Relaxed surfaces of Ti6O (P-31m)

Miller indices refer to the conventional cell with roughly a = 5.1 Å, c = 4.7 Å. A slab's termination, or an adsorbate's site, needn't be the most stable one. Unless it was free, the lattice is the bulk crystal's, which may come from another functional.

A (11-22) slab (6 O and 36 Ti atoms), relaxed in r2SCAN+rVV10:
42
Lattice="6.9374 0 0 0 8.8186 0 0 0 23.86" pbc="T T F"
Ti 5.755 0 7.453
Ti 5.708 2.996 7.535
Ti 5.708 5.823 7.535
O 3.807 0 7.638
Ti 1.842 0 7.791
Ti 1.565 2.925 7.994
Ti 1.565 5.894 7.994
Ti 3.877 1.489 9.056
Ti 3.889 4.409 9.089
Ti 3.877 7.33 9.056
O 1.802 4.409 9.353
Ti 6.75 1.437 9.548
Ti 6.75 7.381 9.548
Ti 6.679 4.409 9.646
Ti 2.055 0 10.776
Ti 2.066 2.978 10.838
Ti 2.066 5.841 10.838
O 0.015 0 11.048
Ti 4.89 0 11.267
Ti 4.858 2.962 11.33
Ti 4.858 5.857 11.33
Ti 0.211 1.447 12.53
Ti 0.211 7.371 12.53
Ti 0.179 4.409 12.593
O 5.054 4.409 12.812
Ti 3.003 1.431 13.022
Ti 3.003 7.387 13.022
Ti 3.014 4.409 13.084
Ti 5.328 0 14.214
Ti 5.256 2.972 14.312
Ti 5.256 5.847 14.312
O 3.267 0 14.507
Ti 1.18 0 14.771
Ti 1.192 2.921 14.804
Ti 1.192 5.898 14.804
Ti 3.504 1.484 15.866
Ti 3.504 7.334 15.866
Ti 3.227 4.409 16.069
O 1.262 4.409 16.222
Ti 6.298 1.414 16.325
Ti 6.298 7.405 16.325
Ti 6.252 4.409 16.407

A (10-11) slab (4 O and 24 Ti atoms), relaxed in r2SCAN+rVV10:
28
Lattice="5.0914 0 0 2.5457 6.4534 0 0 0 26.9921" pbc="T T F"
Ti 4.334 5.942 7.52
Ti 0.909 2.074 8.011
Ti 6.85 4.947 8.493
O 2.532 3.037 8.595
Ti 3.327 1.145 8.946
Ti 4.261 3.845 9.373
Ti 0.84 0.118 10.011
Ti 1.709 2.93 10.566
Ti 5.949 5.556 11.027
Ti 4.258 1.899 11.658
O 5.077 0.001 11.897
Ti 3.404 4.572 12.093
Ti 1.689 0.889 12.725
Ti 5.943 3.545 13.214
Ti 6.785 6.35 13.778
Ti 3.402 2.552 14.267
Ti 4.233 5.322 14.899
O 5.106 3.44 15.096
Ti 0.833 1.542 15.334
Ti 6.779 4.338 15.965
Ti 3.382 0.511 16.426
Ti 4.252 3.322 16.981
Ti 3.377 6.049 17.619
Ti 1.764 2.296 18.046
O 2.559 0.403 18.397
Ti 5.879 4.947 18.499
Ti 4.182 1.366 18.982
Ti 3.303 3.952 19.472

A (21-32) slab (16 O and 96 Ti atoms), relaxed in r2SCAN+rVV10:
112
Lattice="11.2203 0 0 0.6628 13.8589 0 0 0 25.5847" pbc="T T F"
O 0.744 13.779 7.55
Ti 5.712 4.918 7.799
Ti 3.947 7.053 7.808
Ti 5.984 11.855 7.761
Ti 3.536 0.105 7.853
Ti 1.867 12.336 7.994
Ti 1.579 5.445 8.07
Ti 3.326 3.121 8.161
Ti 3.681 10.057 8.188
Ti 0.979 1.422 8.405
Ti 10.554 3.746 8.574
Ti 1.395 8.236 8.611
O 4.971 8.569 8.638
Ti 10.921 10.551 8.578
O 4.575 1.615 8.661
Ti 10.562 13.545 8.86
Ti 8.201 2 8.977
Ti 8.637 8.876 8.954
Ti 10.389 6.546 9.052
Ti 5.864 0.137 9.349
Ti 6.166 7.06 9.412
Ti 8.287 11.743 9.416
Ti 7.967 4.849 9.477
Ti 5.702 2.937 9.791
Ti 3.918 5.256 9.844
Ti 6.061 9.882 9.788
Ti 4.278 12.175 9.867
O 9.259 3.308 10.086
O 9.595 10.247 10.073
Ti 3.294 1.301 10.318
Ti 1.603 3.574 10.253
Ti 3.663 8.205 10.301
Ti 1.948 10.481 10.267
Ti 10.532 1.768 10.649
Ti 10.879 8.731 10.743
Ti 1.389 6.452 10.77
Ti 1.719 13.392 10.776
Ti 8.162 0.06 11.138
Ti 10.248 4.711 11.244
Ti 8.512 7.005 11.171
Ti 10.58 11.698 11.162
O 2.969 11.863 11.446
O 2.649 4.919 11.468
Ti 6.268 5.185 11.614
Ti 8.305 9.889 11.644
Ti 6.591 12.103 11.601
Ti 7.971 2.956 11.67
Ti 3.94 3.412 12.062
Ti 4.259 10.341 12.066
Ti 5.643 1.156 12.159
Ti 5.98 8.09 12.19
Ti 1.602 1.646 12.535
Ti 3.678 6.331 12.595
Ti 1.964 8.576 12.552
Ti 3.987 13.258 12.608
O 7.264 6.6 12.804
O 7.592 13.525 12.78
Ti 1.371 4.62 13.049
Ti 10.869 6.867 12.977
Ti 1.672 11.549 13.033
Ti 11.178 13.794 12.989
Ti 8.551 5.111 13.426
Ti 8.876 12.036 13.395
Ti 10.253 2.855 13.523
Ti 10.597 9.784 13.519
Ti 6.222 3.311 13.914
Ti 6.552 10.236 13.94
Ti 7.925 1.081 13.971
Ti 8.266 8.022 13.984
O 0.324 1.348 14.117
O 0.667 8.262 14.139
Ti 3.946 1.555 14.341
Ti 6.031 6.206 14.447
Ti 4.276 8.427 14.423
Ti 6.344 13.121 14.413
Ti 1.917 6.733 14.809
Ti 3.977 11.395 14.842
Ti 2.247 13.673 14.815
Ti 3.661 4.498 14.936
Ti 1.371 2.693 15.332
Ti 10.9 4.966 15.267
Ti 1.688 9.644 15.318
Ti 11.193 11.92 15.283
O 4.934 2.958 15.499
O 5.262 9.878 15.512
Ti 10.275 1.01 15.741
Ti 10.578 7.95 15.718
Ti 8.491 3.33 15.794
Ti 8.796 10.244 15.797
Ti 6.226 1.417 16.107
Ti 8.33 6.13 16.236
Ti 6.569 8.383 16.169
Ti 8.691 13.066 16.172
Ti 4.467 13.579 16.532
Ti 5.993 4.266 16.608
Ti 6.219 11.249 16.631
Ti 4.295 6.58 16.725
O 9.619 4.651 16.924
O 9.885 11.556 16.947
Ti 3.639 2.521 17.011
Ti 3.935 9.574 17.007
Ti 2.241 11.889 16.973
Ti 1.995 4.845 17.18
Ti 10.868 3.145 17.423
Ti 11.175 10.068 17.397
Ti 1.395 0.821 17.514
Ti 1.769 7.789 17.59
Ti 10.658 6.161 17.731
Ti 8.482 1.349 17.786
Ti 8.873 8.27 17.824
Ti 10.91 13.072 17.777
O 2.892 6.346 18.034

A (20-21) slab (6 O and 36 Ti atoms), relaxed in r2SCAN+rVV10:
42
Lattice="5.0914 0 0 2.5457 10.4047 0 0 0 26.2875" pbc="T T F"
Ti 6.587 7.86 7.53
Ti 5.93 5.02 7.888
O 2.473 6.179 8.057
Ti 1.768 2.339 8.164
Ti 3.509 9.79 8.384
Ti 4.199 7.136 8.673
Ti 3.234 4.444 9.01
Ti 4.375 1.764 9.237
Ti 5.926 9.315 9.664
Ti 1.673 6.641 10.014
O 7.614 10.403 10.092
Ti 5.913 3.806 10.324
Ti 1.671 1.107 10.625
Ti 3.416 8.701 10.959
Ti 4.228 5.987 11.325
Ti 3.413 3.117 11.582
Ti 4.275 0.502 11.97
O 5.062 4.261 12.156
Ti 5.945 8.052 12.309
Ti 1.667 5.383 12.676
Ti 0.841 2.545 12.966
Ti 4.25 10.259 13.321
Ti 3.425 7.421 13.611
Ti 4.238 4.752 13.978
O 5.12 8.543 14.131
Ti 3.362 1.898 14.318
Ti 6.769 9.688 14.705
Ti 5.955 6.817 14.963
Ti 1.675 4.104 15.329
Ti 0.875 1.292 15.663
Ti 4.27 8.999 15.964
O 2.569 2.401 16.195
Ti 3.419 6.163 16.274
Ti 4.257 3.489 16.624
Ti 3.262 0.635 17.051
Ti 6.949 8.36 17.278
Ti 5.984 5.669 17.615
Ti 1.582 3.014 17.903
Ti 0.778 0.061 18.124
O 2.618 6.626 18.23
Ti 4.253 7.784 18.4
Ti 3.596 4.944 18.758
